Relaxed structures from a DFT study of As on Ge's site next to N on Ge's site in Ge (Fd-3m); at the measured lattice

They can include metastable forms, forms that only their symmetry keeps from distorting, and reference structures, such as a clean host or a free molecule. Many lattices were held, and may come from another functional. Learned potentials proposed many of the starting structures, and made any amorphous part.

A supercell with the defect (1 As, 214 Ge and 1 N atoms), relaxed in r2SCAN:
216
Lattice="-16.9712 0.0001 0 -0.0001 16.9732 0 0 0 -16.9735" pbc="T T T"
Ge -4.844 6.471 -16.615
Ge -16.27 0.714 -16.268
Ge -10.602 0.713 -16.27
Ge -4.952 0.705 -16.275
Ge -7.781 3.534 -16.283
Ge -2.127 3.528 -16.273
Ge -13.457 3.551 -16.267
Ge -16.31 6.413 -16.257
Ge -10.609 6.363 -16.275
As -2.173 9.143 -16.311
Ge -13.438 9.196 -16.262
Ge -7.787 9.188 -16.273
Ge -10.6 12.017 -16.268
Ge -4.902 11.976 -16.257
Ge -7.764 14.83 -16.268
Ge -2.119 14.849 -16.262
Ge -13.423 14.864 -16.261
Ge -16.224 12.063 -16.216
Ge -3.517 5.068 -14.992
Ge -6.247 7.798 -14.992
Ge -12.021 2.139 -14.861
Ge -6.355 2.137 -14.868
Ge -0.708 2.126 -14.855
Ge -14.878 4.976 -14.863
Ge -9.177 4.959 -14.868
Ge -12.018 7.782 -14.858
Ge -9.188 10.607 -14.856
Ge -12.002 13.448 -14.852
Ge -6.339 13.409 -14.863
Ge -14.839 16.286 -14.852
Ge -9.176 16.266 -14.862
Ge -3.534 16.27 -14.858
Ge -0.675 7.893 -14.823
Ge -14.812 10.632 -14.829
Ge -3.422 10.64 -14.823
Ge -0.684 13.475 -14.829
Ge -4.935 3.618 -13.523
Ge -7.697 6.38 -13.523
Ge -2.112 6.412 -13.484
Ge -4.904 9.204 -13.484
Ge -13.428 0.724 -13.435
Ge -7.765 0.715 -13.448
Ge -2.124 0.715 -13.442
Ge -16.271 3.547 -13.443
Ge -10.6 3.55 -13.448
Ge -13.445 6.373 -13.446
Ge -16.224 9.245 -13.392
Ge -10.599 9.191 -13.442
Ge -13.405 12.039 -13.419
Ge -7.768 12.016 -13.443
Ge -2.07 12.063 -13.392
Ge -4.942 14.842 -13.446
Ge -16.248 14.883 -13.419
Ge -10.59 14.86 -13.435
Ge -3.539 2.169 -12.074
Ge -6.353 4.962 -12.051
Ge -0.717 4.975 -12.053
Ge -9.146 7.776 -12.074
Ge -6.34 10.598 -12.053
Ge -14.85 2.139 -12.025
Ge -9.19 2.124 -12.04
Ge -12.024 4.96 -12.038
Ge -14.834 7.789 -12.01
Ge -3.529 7.786 -12.038
Ge -12.001 10.609 -12.013
Ge -0.681 10.634 -11.981
Ge -14.837 13.45 -12.012
Ge -9.176 13.437 -12.025
Ge -3.526 13.453 -12.01
Ge -12.013 16.275 -12.026
Ge -6.355 16.263 -12.038
Ge -0.706 16.287 -12.013
Ge -16.263 0.725 -10.6
Ge -10.602 0.713 -10.612
Ge -4.944 0.72 -10.638
Ge -13.437 3.55 -10.609
Ge -7.775 3.54 -10.632
Ge -2.124 3.552 -10.628
Ge -16.273 6.374 -10.618
Ge -10.594 6.372 -10.638
Ge -4.945 6.37 -10.625
Ge -13.424 9.201 -10.594
Ge -7.763 9.192 -10.628
Ge -2.119 9.196 -10.609
Ge -16.245 12.042 -10.572
Ge -10.59 12.024 -10.6
Ge -4.942 12.013 -10.617
Ge -13.426 14.861 -10.599
Ge -7.765 14.85 -10.609
Ge -2.115 14.863 -10.594
Ge -12.027 2.123 -9.201
Ge -6.366 2.116 -9.217
Ge -0.715 2.139 -9.195
Ge -9.198 4.949 -9.218
Ge -14.863 4.96 -9.199
Ge -3.539 4.954 -9.207
Ge -12.013 7.777 -9.19
Ge -6.361 7.776 -9.207
Ge -0.712 7.781 -9.193
Ge -14.838 10.61 -9.173
Ge -9.175 10.6 -9.195
Ge -3.534 10.604 -9.192
Ge -12.014 13.436 -9.188
Ge -6.355 13.424 -9.199
Ge -0.705 13.449 -9.173
Ge -14.852 16.273 -9.188
Ge -9.191 16.26 -9.201
Ge -3.538 16.274 -9.19
Ge -13.44 0.712 -7.774
Ge -7.778 0.697 -7.79
Ge -2.125 0.712 -7.773
Ge -10.617 3.537 -7.79
Ge -4.956 3.524 -7.801
Ge -16.275 3.551 -7.771
Ge -13.464 6.371 -7.766
Ge -7.79 6.359 -7.802
Ge -2.132 6.363 -7.78
Ge -16.271 9.191 -7.77
Ge -10.602 9.191 -7.773
Ge -4.951 9.183 -7.78
Ge -13.428 12.024 -7.76
Ge -7.764 12.012 -7.771
Ge -2.125 12.016 -7.77
Ge -10.603 14.847 -7.774
Ge -4.944 14.823 -7.766
Ge -16.263 14.86 -7.76
Ge -14.865 2.124 -6.365
Ge -9.204 2.111 -6.378
Ge -3.551 2.12 -6.369
Ge -12.041 4.949 -6.372
Ge -6.389 4.926 -6.404
Ge -0.723 4.959 -6.351
Ge -9.194 7.764 -6.369
Ge -3.548 7.767 -6.362
Ge -6.356 10.592 -6.351
Ge -0.71 10.605 -6.361
Ge -9.19 13.422 -6.365
Ge -6.366 16.246 -6.372
Ge -12.028 16.26 -6.365
Ge -14.897 7.774 -6.322
Ge -12.019 10.601 -6.348
Ge -14.85 13.437 -6.347
Ge -3.541 13.39 -6.322
Ge -0.715 16.268 -6.348
Ge -4.955 0.685 -4.961
Ge -7.794 3.52 -4.965
Ge -2.139 3.533 -4.951
Ge -4.987 6.327 -4.988
Ge -10.629 6.359 -4.961
Ge -7.782 9.176 -4.951
Ge -2.129 9.187 -4.954
Ge -16.274 0.716 -4.934
Ge -10.618 0.696 -4.949
Ge -13.459 3.539 -4.947
Ge -16.349 6.377 -4.869
Ge -13.457 9.192 -4.935
Ge -4.938 11.938 -4.869
Ge -16.272 12.015 -4.939
Ge -10.599 12.013 -4.934
Ge -7.776 14.828 -4.947
Ge -2.124 14.83 -4.935
Ge -13.437 14.85 -4.934
Ge -6.388 2.085 -3.561
Ge -9.229 4.927 -3.561
Ge -3.591 4.928 -3.559
Ge -6.386 7.725 -3.559
Ge -12.042 2.116 -3.54
Ge -0.722 2.138 -3.528
Ge -14.874 4.961 -3.527
Ge -12.032 7.776 -3.535
Ge -14.878 10.598 -3.512
Ge -9.176 10.594 -3.528
Ge -12.023 13.424 -3.527
Ge -6.354 13.413 -3.527
Ge -0.718 13.409 -3.513
Ge -9.199 16.245 -3.54
Ge -14.863 16.264 -3.527
Ge -3.539 16.255 -3.535
Ge -0.843 7.791 -3.422
Ge -3.524 10.472 -3.421
Ge -4.986 3.498 -2.154
Ge -7.816 6.329 -2.154
Ge -13.465 0.721 -2.114
Ge -7.79 0.685 -2.126
Ge -2.132 0.704 -2.122
Ge -10.629 3.525 -2.126
Ge -16.35 3.62 -2.106
Ge -13.453 6.37 -2.116
Ge -16.312 9.201 -2.074
Ge -10.61 9.184 -2.122
Ge -7.694 11.937 -2.106
Ge -13.446 12.013 -2.113
Ge -2.114 11.975 -2.074
Ge -16.274 14.842 -2.113
Ge -10.593 14.823 -2.114
Ge -4.946 14.835 -2.116
Ge -2.476 6.467 -2.019
Ge -4.848 8.839 -2.019
N -3.983 7.332 -1.158
Ge -6.385 4.929 -0.759
Ge -9.194 2.121 -0.724
Ge -3.547 2.125 -0.721
Ge -14.899 2.169 -0.713
Ge -12.032 4.954 -0.712
Ge -0.846 5.07 -0.692
Ge -14.863 7.787 -0.702
Ge -9.19 7.768 -0.721
Ge -6.245 10.469 -0.692
Ge -12.019 10.604 -0.707
Ge -9.146 13.388 -0.713
Ge -3.528 13.424 -0.702
Ge -14.835 13.452 -0.699
Ge -12.014 16.274 -0.711
Ge -6.361 16.255 -0.712
Ge -0.711 16.269 -0.707
Ge -0.68 10.636 -0.597
